Relaxed surfaces of RbSc2B2O2 (P-3m1)

Miller indices refer to the conventional cell with roughly a = 3.2 Å, c = 9.8 Å. A slab's termination, or an adsorbate's site, needn't be the most stable one. Unless it was free, the lattice is the bulk crystal's, which may come from another functional.

A (0001) slab (8 B, 8 O, 4 Rb and 8 Sc atoms), relaxed in r2SCAN with the first 18 atoms held:
28
Lattice="3.1747 0 0 0 5.4988 0 0 0 36.2492" pbc="T T F"
B 0 1.833 12.987
B 1.587 4.582 12.987
B 1.587 0.916 13.088
B 0 3.666 13.088
Sc 0 0 14.852
Sc 1.587 2.749 14.852
O 0 1.833 15.958
O 1.587 4.582 15.958
Rb 0 0 18.125
Rb 1.587 2.749 18.125
O 1.587 0.916 20.291
O 0 3.666 20.291
Sc 0 0 21.398
Sc 1.587 2.749 21.398
B 0 1.833 23.161
B 1.587 4.582 23.161
B 1.587 0.916 23.262
B 0 3.666 23.262
Rb 0 0.013 8.036
O 1.587 0.879 10.162
O 0 3.705 10.166
Sc 1.587 2.751 11.073
Sc 0 5.498 11.251
Sc 1.587 2.751 24.998
Sc 0 5.497 25.176
O 0 1.871 26.087
O 1.587 4.543 26.083
Rb 1.587 2.736 28.213

A (01-13) slab (10 B, 10 O, 5 Rb and 10 Sc atoms), relaxed in r2SCAN:
35
Lattice="3.1747 0 0 -1.5874 13.0979 0 0 0 25.0915" pbc="T T F"
Rb 1.58 6.561 7.384
O -0.007 4.494 8.084
B 1.58 0.762 8.214
Sc 1.58 3.175 8.326
O -0.007 10.581 8.313
Sc 1.58 11.787 8.415
B -0.007 1.239 8.602
Rb 1.58 9.004 10.031
B -0.007 2.35 10.172
O 1.58 6.298 10.217
Sc -0.007 4.935 10.307
O 1.58 12.08 10.497
Sc 1.58 0.374 10.595
B 1.58 3.003 10.744
B 1.58 4.063 12.216
Sc 1.58 6.66 12.367
O -0.007 8.069 12.351
Rb -0.007 10.935 12.512
O 1.58 0.708 12.679
Sc -0.007 2.118 12.663
B -0.007 4.714 12.814
B -0.007 5.774 14.286
Sc -0.007 8.403 14.436
O 1.58 9.796 14.533
Sc 1.58 3.844 14.721
O -0.007 2.478 14.813
B 1.58 6.428 14.858
Rb 1.58 12.868 14.993
B 1.58 7.539 16.428
Sc 1.58 10.089 16.615
Sc -0.007 5.602 16.704
O -0.007 11.295 16.717
B -0.007 8.015 16.815
O 1.58 4.284 16.947
Rb -0.008 2.214 17.638
